Relaxed structures from a DFT study of an N dangling bond (backed by two Si) near the interface of nitrided SiO2 on Si0.75Ge0.25(110) strained to Si

They can include metastable forms and reference structures, such as a clean host or a free molecule. Learned potentials proposed many of the starting structures, and made any amorphous part.

A reaction's end (Ge24H4N8O68Si131), relaxed in r2SCAN:
235
Lattice="10.8886 0 0 0 11.5491 0 -0.7137 -0.4219 31.6983" pbc="T T T"
O 5.121 3.296 0.097
N 2.365 2.947 0.213
Si 1.296 7.87 0.493
Si 2.524 5.872 0.647
Si 1.109 4.092 0.728
Si 7.764 5.49 0.792
Si 7.758 1.777 0.878
Si 6.603 7.517 0.882
Si 2.822 9.53 0.87
Si 6.558 11.34 0.917
Si 7.93 9.443 1.001
Si 1.236 11.226 0.968
Si 6.361 3.61 1.132
Si 2.344 1.658 1.36
H 1.344 2.127 2.374
Ge 10.736 7.568 2.559
Si 9.369 1.778 2.662
Si 10.729 3.725 2.703
Si 9.279 5.595 2.665
Si 3.754 5.731 2.744
Ge 5.292 7.529 2.875
Si 3.949 9.49 2.896
Si 9.314 9.478 2.883
Si 5.336 11.341 2.918
Si 10.707 11.358 2.861
Si 3.992 1.669 2.99
Ge 5.121 3.772 3.075
Si 8.004 1.797 4.652
Si 1.168 3.73 4.684
Si 8.039 5.641 4.718
Si 2.49 5.666 4.718
Si 1.107 7.544 4.685
Ge 2.521 1.756 4.85
Si 6.634 7.506 4.838
Ge 2.505 9.471 4.79
Si 1.105 11.399 4.824
Si 6.672 11.418 4.818
Si 6.665 3.737 4.868
Ge 8.006 9.449 4.866
Ge 9.308 1.774 6.677
Ge -0.145 3.732 6.689
Si 3.899 5.635 6.652
Si 9.358 5.667 6.671
Si 5.261 7.549 6.743
Si 10.711 7.573 6.688
Si 3.922 9.48 6.742
Ge 3.928 1.79 6.828
Si 5.303 3.742 6.772
Si 9.354 9.466 6.819
Si 5.306 11.389 6.753
Si 10.684 11.382 6.753
Ge 2.549 5.64 8.639
Ge 7.987 5.648 8.642
Si 1.172 7.588 8.636
Si 7.964 1.782 8.673
Si 1.178 3.692 8.687
Si 6.617 3.701 8.698
Si 6.593 7.586 8.695
Si 2.571 9.468 8.677
Si 7.984 9.484 8.732
Ge 1.176 11.409 8.704
Si 6.631 11.401 8.703
Si 2.545 1.806 8.769
Si 9.326 1.779 10.609
Si -0.165 3.671 10.618
Si 3.904 5.677 10.603
Ge 9.389 5.652 10.639
Si -0.146 7.618 10.612
Si 5.26 7.578 10.637
Si 3.87 9.458 10.643
Si -0.199 -0.135 10.666
Ge 5.248 -0.143 10.679
Si 3.856 1.794 10.708
Ge 5.253 3.722 10.653
Si 9.341 9.496 10.66
Si 7.965 1.783 12.541
Ge 2.506 5.662 12.534
Si 1.187 -0.138 12.579
Si 1.161 3.681 12.564
Si 6.617 3.683 12.6
Ge 7.96 5.655 12.628
Si 1.14 7.622 12.589
Si 6.57 7.589 12.591
Si 2.549 9.503 12.595
Ge 7.985 9.5 12.647
Si 6.602 -0.105 12.667
Si 2.542 1.774 12.661
Ge 9.3 1.795 14.513
Si -0.219 3.739 14.463
Si 5.25 3.662 14.498
Ge 3.943 5.649 14.503
Si -0.202 7.592 14.541
Si 5.276 7.636 14.543
Si 3.914 9.549 14.532
Ge -0.158 -0.157 14.554
Si 3.879 1.759 14.631
Si 9.354 5.664 14.569
Si 9.328 9.486 14.638
Si 5.305 -0.124 14.658
Si 1.119 3.725 16.358
Si 6.55 3.691 16.418
Si 2.511 5.596 16.387
Ge 1.282 7.618 16.421
Si 6.67 7.661 16.446
Si 2.442 1.815 16.532
Ge 7.942 1.782 16.544
Ge 7.924 5.642 16.508
Si 2.593 9.594 16.47
Si 1.118 -0.131 16.571
Si 8.083 9.516 16.65
Si 6.592 -0.2 16.696
Si 3.928 5.647 18.204
Si 5.219 7.577 18.245
Si 5.227 3.729 18.324
Si -0.15 3.781 18.306
Si 9.443 5.709 18.327
Si -0.007 7.519 18.388
Si 3.76 1.796 18.477
Si 9.355 1.875 18.458
Si 3.796 9.392 18.483
Si -0.235 -0.068 18.551
Si 5.082 -0.102 18.595
Si 9.481 9.394 18.624
O 0.971 3.972 19.52
O 6.349 4.03 19.535
H 8.493 1.94 19.672
O 3.192 5.849 19.665
O 5.935 7.493 19.725
O 2.739 8.921 19.68
O 0.745 0.219 19.843
O 9.051 5.955 19.937
N 0.649 7.11 20.001
O 8.625 9.063 20.004
O 5.624 0.393 20.131
N 3.171 1.439 20.14
Si 1.849 8.084 20.776
Si 1.675 1.049 20.867
Si 10.277 6.356 20.967
Si 4.623 1.302 21.089
Si 1.051 3.914 21.146
Si 6.014 4.062 21.131
O 4.983 2.856 21.348
Si 3.442 5.687 21.261
Si 5.907 7.155 21.302
O 0.892 2.339 21.503
Si 8.538 8.484 21.526
N 5.188 5.56 21.554
O 1.111 9.246 21.646
O 2.514 4.42 21.674
N -0.228 4.888 21.805
O 7.419 7.342 21.766
O 7.353 3.607 21.94
N 2.815 7.164 21.929
O 9.831 7.587 21.939
O 2.044 0.109 22.117
O 5.133 8.297 22.163
O 8.278 9.783 22.432
O 8.219 0.937 22.543
O 4.663 0.7 22.585
Si 1.721 10.232 22.768
Si 7.815 2.461 23.02
Si 3.788 8.103 23.046
O 3.066 9.522 23.335
Si 10.018 4.526 23.377
Si 8.028 11.065 23.364
O 9.201 3.114 23.587
O 8.984 5.67 23.866
O 0.672 10.495 23.935
Si 5.515 0.818 23.961
O 6.495 2.159 23.977
O 6.528 11.094 23.994
O 0.504 4.526 24.253
O 4.194 7.479 24.494
O 9.055 10.931 24.593
O 6.732 6.827 24.761
Si -0.342 10.699 25.146
O 4.442 0.781 25.188
Si 8.169 6.184 25.176
Si 5.32 6.945 25.543
Si 0.933 5.272 25.613
O 0.79 6.906 25.566
O 9.043 7.363 25.852
O 0.028 0.484 25.991
O 4.881 5.468 26.02
O 2.388 4.732 26.068
H 7.926 5.072 26.101
O -0.224 9.377 26.079
Si -0.374 7.788 26.339
O 4.873 10.164 26.524
Si 4.097 0.012 26.579
O -0.237 4.846 26.645
Si 3.786 4.715 26.911
O 5.513 7.783 26.931
O 2.551 -0.352 26.957
O 4.392 3.264 27.293
Si -0.465 0.906 27.474
O 8.928 0.275 27.609
Si 5.574 9.239 27.636
O -0.436 2.492 27.711
O 7.098 9.768 27.805
O 4.658 0.827 27.855
O -0.266 7.493 27.93
Si -0.237 4.058 28.034
O 3.548 5.427 28.343
Si 1.847 10.857 28.398
Si 8.138 10.759 28.537
O 0.559 0.26 28.555
Si 4.559 2.267 28.568
O 1.411 9.314 28.588
O 1.161 4.368 28.784
O 9.428 4.649 28.912
Si 0.674 7.981 29.147
O 4.791 9.3 29.083
O 9.268 9.818 29.212
Si 2.301 5.377 29.367
O 5.906 2.354 29.468
O 3.274 2.521 29.543
O 1.807 6.893 29.46
O 7.325 0.08 29.632
O 2.903 11.115 29.605
O 8.425 2.498 29.879
Si 7.141 1.58 30.22
Si 8.917 3.98 30.285
Si 3.965 10.079 30.267
N -0.147 8.092 30.668
Si 9.624 9.396 30.724
N 2.711 4.844 30.933
Si 3.015 3.141 31.036
O 7.81 4.893 31.019
O 3.129 9.081 31.245
O 4.93 10.952 31.229
O 10.176 3.792 31.253
H 4.962 7.186 31.418
O 8.255 8.949 31.429
O -0.591 10.695 31.44

A reaction's end (Ge24H4N8O68Si131), relaxed in r2SCAN:
235
Lattice="10.8886 0 0 0 11.5491 0 -0.7137 -0.4219 31.6983" pbc="T T T"
N 3.785 2.275 0.184
Si 1.348 7.768 0.491
Si 2.284 1.937 0.715
Si 2.527 5.641 0.662
Si 2.81 9.543 0.846
Si 7.738 1.799 0.854
Si 7.979 5.577 0.924
Si 6.675 7.527 0.924
Si 1.24 11.347 0.873
Si 6.544 11.365 0.891
Si 1.021 3.895 1.002
Si 7.96 9.477 1.017
Si 6.542 3.763 1.078
H 2.56 1.634 2.34
Ge 10.819 7.632 2.604
Si 9.305 1.796 2.691
Si 3.752 5.746 2.736
Si 9.364 5.712 2.806
Si 10.755 11.465 2.831
Si 10.62 3.745 2.914
Ge 5.106 3.795 2.925
Ge 5.288 7.553 2.866
Si 3.921 9.501 2.885
Si 9.379 9.548 2.871
Si 5.233 11.397 2.852
Si 3.913 1.758 3.144
Si 7.949 1.821 4.663
Si 2.495 5.688 4.726
Si 1.134 7.584 4.723
Si 1.155 3.761 4.792
Si 6.62 3.768 4.796
Si 7.998 5.693 4.753
Si 6.614 7.569 4.838
Ge 2.515 9.511 4.809
Ge 7.988 9.521 4.821
Si 1.101 11.43 4.833
Si 6.588 11.47 4.783
Ge 2.488 1.796 5.009
Ge 9.276 1.8 6.678
Si 5.301 3.783 6.747
Si 3.893 5.67 6.658
Si 9.321 5.705 6.701
Si 5.248 7.594 6.749
Si 10.681 7.61 6.687
Si 10.66 11.412 6.749
Ge 10.699 3.769 6.752
Si 3.905 9.518 6.764
Si 9.316 9.509 6.802
Si 5.291 11.415 6.768
Ge 3.945 1.829 6.92
Ge 2.529 5.674 8.639
Si 1.142 7.619 8.639
Ge 1.152 -0.11 8.705
Si 7.949 1.809 8.68
Si 1.157 3.725 8.723
Si 6.608 3.732 8.684
Ge 7.966 5.684 8.67
Si 6.573 7.619 8.704
Si 2.543 9.497 8.687
Si 7.971 9.51 8.733
Si 6.622 11.427 8.71
Si 2.519 1.836 8.816
Si 9.31 1.803 10.616
Si -0.184 3.697 10.645
Ge 5.236 3.746 10.64
Si 3.885 5.702 10.602
Si -0.162 7.64 10.621
Si 5.238 7.604 10.64
Si 3.847 9.482 10.648
Si -0.216 -0.112 10.669
Ge 5.229 -0.122 10.68
Si 3.842 1.816 10.735
Ge 9.372 5.677 10.658
Si 9.328 9.518 10.662
Si 7.947 1.8 12.542
Ge 2.492 5.679 12.536
Si 1.171 -0.12 12.58
Si 1.148 3.698 12.579
Si 6.6 3.701 12.591
Ge 7.94 5.673 12.637
Si 1.127 7.638 12.593
Si 6.553 7.607 12.589
Si 2.532 9.52 12.599
Ge 7.97 9.515 12.646
Si 6.588 -0.091 12.664
Si 2.527 1.79 12.678
Ge 9.286 1.805 14.512
Si 5.236 3.671 14.492
Si -0.237 3.751 14.467
Ge 3.931 5.658 14.501
Si -0.215 7.6 14.541
Si 5.261 7.647 14.539
Si 3.9 9.56 14.53
Ge -0.173 -0.148 14.552
Si 3.867 1.768 14.637
Si 9.338 5.675 14.573
Si 9.316 9.495 14.633
Si 5.293 -0.115 14.653
Si 1.105 3.729 16.355
Si 6.537 3.694 16.41
Si 2.498 5.599 16.383
Ge 1.273 7.621 16.418
Si 6.663 7.665 16.432
Si 2.422 1.818 16.527
Ge 7.932 1.788 16.542
Ge 7.911 5.645 16.509
Si 2.583 9.596 16.467
Si 1.104 -0.131 16.567
Si 8.075 9.517 16.644
Si 6.587 -0.198 16.68
Si 3.921 5.642 18.195
Si 5.218 7.567 18.23
Si 5.213 3.719 18.315
Si -0.158 3.777 18.303
Si 9.433 5.704 18.324
Si -0.014 7.51 18.383
Si -0.249 -0.073 18.546
Si 3.743 1.788 18.459
Si 9.346 1.873 18.456
Si 3.798 9.385 18.473
Si 5.075 -0.103 18.566
Si 9.474 9.384 18.618
O 0.967 3.971 19.511
O 6.334 4.007 19.528
H 8.485 1.94 19.67
O 3.19 5.847 19.657
O 5.954 7.46 19.696
O 2.738 8.906 19.661
O 0.732 0.21 19.836
O 9.048 5.941 19.935
N 0.646 7.094 19.991
O 8.618 9.041 19.992
O 5.633 0.407 20.088
N 3.161 1.416 20.121
Si 1.849 8.071 20.759
Si 1.665 1.04 20.857
Si 10.277 6.34 20.964
Si 4.62 1.288 21.058
Si 1.049 3.907 21.138
Si 6.001 4.04 21.125
O 4.958 2.843 21.341
Si 3.44 5.68 21.253
Si 5.913 7.136 21.277
O 0.888 2.333 21.488
N 5.186 5.547 21.542
Si 8.538 8.461 21.515
O 1.109 9.241 21.614
O 2.511 4.414 21.664
N -0.23 4.872 21.801
O 7.421 7.317 21.753
O 7.337 3.569 21.929
N 2.816 7.159 21.917
O 9.834 7.572 21.932
O 2.019 0.11 22.118
O 5.134 8.295 22.109
O 8.282 9.76 22.416
O 4.672 0.648 22.533
O 8.228 0.903 22.552
Si 1.714 10.22 22.744
Si 7.8 2.426 23.015
Si 3.8 8.114 23.012
O 3.076 9.531 23.291
Si 10.012 4.494 23.371
Si 8.033 11.027 23.365
O 9.181 3.091 23.579
Si 5.501 0.762 23.922
O 8.991 5.649 23.857
O 0.66 10.431 23.914
O 6.47 2.112 23.955
O 6.527 11.049 23.975
O 0.494 4.463 24.249
O 4.222 7.522 24.464
O 9.051 10.863 24.599
O 6.746 6.818 24.729
O 4.392 0.683 25.11
Si -0.339 10.628 25.137
Si 8.167 6.154 25.164
Si 5.332 6.948 25.507
Si 0.934 5.186 25.619
O 0.793 6.822 25.572
O 4.84 5.487 25.946
O 9.05 7.311 25.867
O 0.045 0.417 25.969
O 2.394 4.639 26.048
H 7.901 5.034 26.073
O -0.2 9.308 26.073
Si -0.359 7.718 26.344
Si 4.092 -0.084 26.511
O 4.903 10.088 26.476
O -0.236 4.754 26.654
Si 3.819 4.658 26.853
O 5.553 7.731 26.921
O 2.562 11.065 26.919
O 4.576 3.241 27.084
Si -0.45 0.812 27.458
O 8.954 0.162 27.59
Si 5.585 9.186 27.621
O 4.683 0.773 27.736
O -0.474 2.394 27.71
O 7.093 9.731 27.833
O -0.243 7.416 27.931
Si -0.217 3.951 28.037
O 3.562 5.297 28.321
Si 4.775 2.249 28.358
Si 1.873 10.747 28.373
O 0.581 0.152 28.526
O 1.464 9.198 28.621
Si 8.189 10.662 28.552
O 1.218 4.18 28.725
O 9.532 4.586 28.996
O 4.775 9.229 29.049
O 6.169 2.233 29.184
Si 0.705 7.861 29.157
O 9.306 9.675 29.181
O 3.597 2.652 29.372
Si 2.315 5.197 29.358
O 1.783 6.713 29.473
O 2.935 11.066 29.555
O 7.497 -0.005 29.717
O 8.557 2.456 29.999
Si 7.251 1.531 30.183
Si 3.99 10.041 30.237
Si 9.047 3.941 30.392
N -0.124 7.995 30.681
Si 9.64 9.298 30.712
Si 3.546 3.113 30.937
N 2.66 4.636 30.935
O 7.999 4.913 31.146
O 5.024 10.873 31.152
O 3.15 9.076 31.252
O 5.053 3.583 31.356
O -0.587 3.706 31.354
H 5.084 7.132 31.419
O 8.255 8.904 31.422
O -0.609 10.624 31.407

A reaction's end (Ge24H4N8O68Si131), relaxed in r2SCAN:
235
Lattice="10.8886 0 0 0 11.5491 0 -0.7137 -0.4219 31.6983" pbc="T T T"
Si 1.349 7.774 0.512
Si 2.523 5.642 0.676
Si 7.764 1.774 0.864
Si 7.962 5.512 0.924
Si 6.688 7.49 0.9
Si 2.814 9.542 0.878
Si 6.549 11.344 0.923
Si 7.96 9.452 1.016
Si 1.24 11.348 0.984
Si 2.341 1.885 1.077
Si 6.515 3.697 1.143
Si 1.071 3.856 1.097
Ge 10.794 7.607 2.61
Si 9.315 1.781 2.716
Si 3.78 5.722 2.739
Si 9.316 5.696 2.827
Si 3.785 1.744 2.935
Si 10.595 3.756 2.946
Ge 5.308 7.536 2.86
Si 3.958 9.499 2.891
Si 9.344 9.511 2.892
Si 5.226 11.429 2.873
Si 10.716 11.416 2.885
Ge 5.101 3.742 2.997
Si 7.949 1.807 4.68
Si 2.496 5.675 4.72
Si 1.132 7.569 4.721
Si 1.143 3.757 4.801
Si 6.623 3.752 4.832
Si 7.984 5.682 4.784
Ge 2.518 9.495 4.799
Ge 7.97 9.502 4.843
Si 6.587 11.458 4.787
Ge 2.467 1.784 4.887
Si 6.603 7.553 4.853
Si 1.093 11.408 4.851
Ge 9.282 1.788 6.688
Si 3.885 5.658 6.66
Si 9.323 5.695 6.715
Si 10.683 7.599 6.692
Ge 3.91 1.814 6.834
Si 5.284 3.763 6.758
Ge 10.7 3.759 6.766
Si 5.234 7.582 6.757
Si 3.898 9.508 6.764
Si 9.315 9.495 6.809
Si 5.279 11.41 6.759
Si 10.66 11.396 6.767
Ge 2.524 5.664 8.642
Si 1.141 7.61 8.643
Si 7.945 1.799 8.683
Si 1.157 3.713 8.73
Si 6.598 3.718 8.689
Ge 7.957 5.673 8.674
Si 6.568 7.609 8.705
Si 2.54 9.489 8.689
Si 7.963 9.503 8.734
Ge 1.151 11.43 8.715
Si 6.612 11.421 8.704
Si 2.522 1.825 8.774
Si 9.306 1.796 10.618
Si -0.187 3.688 10.648
Ge 5.233 3.738 10.644
Si 3.883 5.694 10.602
Si -0.169 7.634 10.62
Si 5.236 7.596 10.642
Si 3.846 9.475 10.648
Si -0.22 -0.118 10.674
Ge 5.227 -0.129 10.677
Si 3.838 1.808 10.708
Ge 9.368 5.668 10.659
Si 9.322 9.513 10.661
Si 7.945 1.795 12.544
Ge 2.489 5.674 12.535
Si 1.169 -0.125 12.581
Si 1.146 3.693 12.579
Si 6.598 3.695 12.592
Ge 7.939 5.667 12.639
Si 1.123 7.633 12.591
Si 6.552 7.602 12.588
Si 2.53 9.515 12.597
Ge 7.967 9.512 12.645
Si 6.585 -0.095 12.661
Si 2.526 1.785 12.66
Ge 9.285 1.803 14.512
Si -0.237 3.747 14.468
Si 5.234 3.669 14.49
Ge 3.929 5.657 14.499
Si -0.217 7.598 14.54
Si 5.26 7.645 14.535
Si 3.899 9.557 14.527
Ge -0.173 -0.15 14.553
Si 5.291 -0.117 14.649
Si 3.865 1.766 14.625
Si 9.338 5.672 14.574
Si 9.315 9.494 14.631
Si 1.105 3.729 16.355
Si 6.537 3.695 16.408
Si 2.498 5.598 16.382
Ge 1.273 7.621 16.415
Si 6.664 7.665 16.425
Si 2.423 1.817 16.519
Ge 7.932 1.79 16.541
Ge 7.911 5.645 16.51
Si 2.585 9.595 16.466
Si 1.106 -0.132 16.566
Si 8.075 9.518 16.642
Si 6.587 -0.197 16.677
Si 3.921 5.646 18.192
Si 5.223 7.569 18.223
Si 5.213 3.723 18.312
Si -0.157 3.781 18.303
Si 9.433 5.706 18.325
Si -0.013 7.513 18.381
Si -0.247 -0.069 18.543
Si 3.746 1.791 18.453
Si 9.347 1.876 18.455
Si 3.803 9.387 18.469
Si 5.078 -0.1 18.562
Si 9.477 9.389 18.613
O 0.967 3.984 19.513
O 6.337 4.013 19.523
H 8.488 1.94 19.672
O 3.196 5.856 19.657
O 5.973 7.455 19.684
O 2.742 8.913 19.658
O 0.733 0.22 19.834
O 9.054 5.941 19.94
N 0.65 7.1 19.989
O 8.623 9.047 19.99
O 5.635 0.414 20.085
N 3.164 1.425 20.118
Si 1.852 8.079 20.755
Si 1.666 1.052 20.852
Si 10.284 6.346 20.964
Si 4.623 1.297 21.052
Si 1.056 3.919 21.138
Si 6.007 4.049 21.12
O 4.965 2.851 21.341
Si 3.447 5.691 21.252
Si 5.923 7.144 21.265
O 0.891 2.345 21.486
N 5.193 5.557 21.54
Si 8.547 8.469 21.512
O 1.11 9.25 21.607
O 2.519 4.425 21.664
N -0.218 4.884 21.81
O 7.426 7.33 21.754
O 7.346 3.579 21.922
N 2.822 7.171 21.916
O 9.841 7.579 21.933
O 2.013 0.126 22.117
O 5.14 8.311 22.083
O 8.302 9.77 22.415
O 4.676 0.657 22.528
O 8.244 0.916 22.547
Si 1.716 10.231 22.734
Si 7.812 2.438 23.007
Si 3.811 8.137 22.994
O 3.087 9.554 23.27
Si 10.019 4.508 23.377
Si 8.049 11.039 23.358
O 9.187 3.104 23.579
Si 5.516 0.77 23.909
O 6.482 2.12 23.946
O 8.996 5.663 23.859
O 0.668 10.427 23.913
O 6.54 11.057 23.962
O 0.491 4.477 24.271
O 4.241 7.573 24.454
O 9.061 10.88 24.598
O 6.76 6.853 24.724
O 4.417 0.689 25.106
Si -0.33 10.634 25.135
Si 8.171 6.172 25.162
Si 5.343 6.985 25.494
Si 0.936 5.198 25.64
O 0.802 6.833 25.599
O 4.835 5.526 25.912
O 9.057 7.319 25.876
O 0.064 0.417 25.971
O 2.402 4.65 26.057
H 7.891 5.052 26.068
O -0.196 9.319 26.079
Si -0.355 7.732 26.359
Si 4.14 -0.065 26.513
O 4.958 10.112 26.503
O -0.231 4.772 26.685
Si 3.841 4.691 26.838
O 5.561 7.742 26.923
O 2.611 11.081 26.923
O 4.647 3.293 27.049
Si -0.427 0.814 27.46
O 8.974 0.172 27.604
Si 5.624 9.187 27.637
O 4.743 0.812 27.721
O -0.436 2.395 27.703
O 7.146 9.695 27.848
O -0.253 7.449 27.95
Si -0.175 3.944 28.055
Si 4.849 2.297 28.314
O 3.594 5.329 28.313
Si 1.9 10.746 28.358
O 0.617 0.156 28.52
O 1.497 9.2 28.609
Si 8.21 10.669 28.564
O 1.281 4.175 28.693
O 9.622 4.551 29.082
O 4.815 9.231 29.071
O 6.205 2.292 29.197
Si 0.71 7.884 29.168
O 9.349 9.731 29.222
O 3.636 2.696 29.287
Si 2.334 5.225 29.338
O 1.785 6.727 29.462
O 2.968 11.062 29.55
O 7.447 -0.008 29.691
O 8.61 2.391 29.98
Si 7.268 1.529 30.186
Si 4.007 10.018 30.256
Si 9.143 3.839 30.451
H 2.703 0.976 30.732
N -0.096 8.032 30.698
Si 3.431 3.098 30.84
Si 9.679 9.346 30.753
N 2.653 4.648 30.923
O 8.091 4.8 31.215
O 4.983 10.9 31.192
O 3.132 9.072 31.253
N 2.618 1.733 31.405
O -0.497 3.502 31.394
H 5.074 7.105 31.411
O 8.29 8.936 31.444
O 4.881 3.341 31.491
O -0.565 10.666 31.456

A reaction's end (Ge24H4N8O68Si131), relaxed in r2SCAN:
235
Lattice="10.8886 0 0 0 11.5491 0 -0.7137 -0.4219 31.6983" pbc="T T T"
N 3.939 2.351 0.128
Si 1.341 7.761 0.484
H 1.679 1.012 0.58
Si 2.552 5.676 0.64
Si 7.729 1.794 0.83
Si 2.839 9.503 0.85
Si 6.693 7.466 0.931
Si 6.55 11.348 0.892
Si 8.043 5.536 0.976
Si 7.938 9.436 1.002
Si 1.133 11.153 0.981
Si 6.549 3.767 1.073
Si 1.089 3.917 1.067
Si 2.706 2.237 1.163
Ge -0.06 7.627 2.618
Si 9.296 1.816 2.678
Si 3.769 5.701 2.738
Si 10.629 3.758 2.933
Si 9.373 5.717 2.869
Ge 5.301 7.508 2.87
Si 3.961 9.481 2.885
Si 9.357 9.522 2.865
Si 5.256 11.394 2.866
Si 10.698 11.458 2.908
Ge 5.128 3.736 2.951
Si 3.846 1.703 3.082
Si 7.956 1.82 4.667
Si 2.502 5.672 4.724
Si 1.15 7.576 4.73
Si 1.153 3.753 4.809
Si 6.634 3.77 4.809
Si 8.006 5.69 4.799
Ge 2.531 9.5 4.801
Ge 7.99 9.501 4.831
Si 6.609 11.454 4.782
Si 6.613 7.555 4.853
Si 1.1 11.41 4.864
Ge 2.47 1.783 4.967
Ge 9.284 1.79 6.682
Si 5.3 3.769 6.747
Si 3.895 5.659 6.66
Si 9.333 5.701 6.732
Si 10.696 7.601 6.698
Ge 10.702 3.76 6.769
Si 5.245 7.585 6.758
Si 3.913 9.515 6.766
Si 9.321 9.491 6.809
Si 5.3 11.412 6.761
Si 10.659 11.396 6.772
Ge 3.933 1.816 6.882
Ge 2.532 5.665 8.642
Si 1.153 7.613 8.647
Ge 1.157 -0.117 8.718
Si 7.951 1.802 8.682
Si 1.164 3.715 8.732
Si 6.606 3.722 8.685
Ge 7.964 5.677 8.685
Si 6.572 7.612 8.711
Si 2.55 9.493 8.689
Si 7.969 9.502 8.735
Si 6.622 11.422 8.709
Si 2.529 1.828 8.801
Si 9.311 1.799 10.618
Si -0.182 3.691 10.65
Ge 5.238 3.74 10.643
Si 3.887 5.695 10.605
Si -0.161 7.636 10.623
Si 5.238 7.598 10.645
Si -0.216 -0.116 10.676
Ge 5.233 -0.126 10.68
Si 3.844 1.811 10.728
Ge 9.374 5.671 10.667
Si 3.851 9.479 10.65
Si 9.328 9.513 10.662
Si 7.948 1.798 12.544
Ge 2.492 5.676 12.537
Si 1.171 -0.123 12.584
Si 1.149 3.695 12.583
Si 6.601 3.698 12.593
Ge 7.941 5.67 12.643
Si 1.127 7.635 12.594
Si 6.553 7.604 12.591
Si 2.532 9.518 12.598
Ge 7.97 9.513 12.646
Si 6.589 -0.093 12.664
Si 2.527 1.787 12.673
Ge 9.285 1.805 14.514
Si -0.238 3.75 14.47
Si 5.234 3.671 14.491
Ge 3.929 5.658 14.501
Si -0.216 7.6 14.542
Si 5.259 7.647 14.538
Si 3.899 9.559 14.53
Ge -0.175 -0.148 14.554
Si 3.866 1.767 14.633
Si 9.338 5.674 14.578
Si 9.315 9.494 14.633
Si 5.291 -0.115 14.652
Si 1.103 3.731 16.357
Si 6.535 3.697 16.41
Si 2.496 5.6 16.382
Ge 1.27 7.623 16.418
Si 6.66 7.668 16.43
Si 2.42 1.82 16.522
Ge 7.929 1.791 16.541
Ge 7.907 5.647 16.511
Si 2.582 9.597 16.466
Si 1.103 -0.129 16.567
Si 8.073 9.519 16.643
Si 6.585 -0.196 16.679
Si 3.917 5.647 18.193
Si 5.215 7.572 18.226
Si 5.21 3.726 18.313
Si -0.162 3.782 18.303
Si 9.427 5.707 18.326
Si -0.019 7.513 18.382
Si -0.253 -0.068 18.542
Si 3.742 1.793 18.453
Si 9.342 1.877 18.456
Si 3.795 9.389 18.471
Si 5.073 -0.098 18.562
Si 9.472 9.39 18.616
O 0.961 3.982 19.513
O 6.33 4.016 19.527
H 8.482 1.942 19.671
O 3.187 5.853 19.655
O 5.959 7.461 19.689
O 2.731 8.914 19.656
O 0.728 0.221 19.832
O 9.045 5.942 19.939
N 0.64 7.1 19.99
O 8.616 9.049 19.992
O 5.63 0.418 20.082
N 3.158 1.426 20.114
Si 1.662 1.052 20.85
Si 1.842 8.08 20.755
Si 10.273 6.345 20.966
Si 4.616 1.298 21.051
Si 1.046 3.917 21.14
Si 5.995 4.051 21.123
O 4.952 2.853 21.339
Si 3.436 5.692 21.251
Si 5.91 7.146 21.27
O 0.885 2.343 21.486
N 5.181 5.558 21.541
Si 8.536 8.47 21.515
O 1.1 9.252 21.607
O 2.508 4.426 21.666
N -0.23 4.88 21.809
O 7.416 7.329 21.752
O 7.33 3.58 21.928
N 2.81 7.171 21.912
O 9.831 7.58 21.933
O 2.016 0.123 22.11
O 5.127 8.311 22.091
O 8.284 9.769 22.417
O 4.668 0.654 22.523
O 8.22 0.913 22.546
Si 1.706 10.234 22.734
Si 7.792 2.435 23.012
Si 3.795 8.133 22.997
O 3.07 9.548 23.278
Si 10.003 4.501 23.375
Si 8.028 11.038 23.361
O 9.171 3.098 23.579
O 8.978 5.658 23.847
Si 5.493 0.767 23.913
O 0.652 10.449 23.903
O 6.461 2.118 23.951
O 6.521 11.056 23.969
O 0.471 4.469 24.272
O 4.218 7.553 24.452
O 9.046 10.884 24.598
O 6.746 6.858 24.702
O 4.38 0.684 25.097
Si 8.157 6.182 25.146
Si -0.342 10.647 25.13
Si 5.333 6.974 25.482
Si 0.928 5.202 25.632
O 0.784 6.836 25.573
O 9.044 7.339 25.841
O 4.852 5.504 25.897
O 0.046 0.432 25.966
O 2.402 4.668 26.032
H 7.885 5.072 26.067
O -0.199 9.328 26.066
Si -0.369 7.739 26.333
Si 4.084 -0.077 26.5
O 4.916 10.107 26.477
O -0.22 4.776 26.696
Si 3.838 4.684 26.818
O 5.549 7.741 26.905
O 2.559 11.054 26.911
O 4.602 3.267 27.035
Si -0.443 0.817 27.459
O 8.961 0.165 27.595
Si 5.591 9.191 27.613
O 4.656 0.8 27.719
O -0.453 2.399 27.712
O 7.107 9.72 27.823
O -0.275 7.442 27.922
Si -0.152 3.942 28.062
Si 4.798 2.281 28.313
O 3.606 5.343 28.285
Si 1.874 10.746 28.369
O 0.583 0.15 28.525
Si 8.19 10.661 28.547
O 1.459 9.2 28.622
O 1.314 4.15 28.683
O 4.783 9.231 29.042
O 6.186 2.234 29.144
O 9.675 4.565 29.113
Si 0.693 7.861 29.14
O 9.308 9.682 29.192
O 3.648 2.744 29.33
Si 2.357 5.218 29.32
O 1.773 6.712 29.42
O 2.941 11.066 29.547
O 7.477 -0.015 29.703
O 8.561 2.437 29.954
Si 7.25 1.528 30.159
Si 3.992 10.04 30.228
Si 9.173 3.835 30.462
N -0.134 7.967 30.67
Si 9.588 9.226 30.709
Si 3.633 3.207 30.888
N 2.7 4.696 30.913
O 3.138 9.07 31.233
O 5.017 10.859 31.159
O 5.13 3.701 31.327
O 8.211 4.836 31.287
O -0.469 3.37 31.37
H 5.097 7.063 31.428
O 8.192 8.804 31.377
O -0.706 10.515 31.513
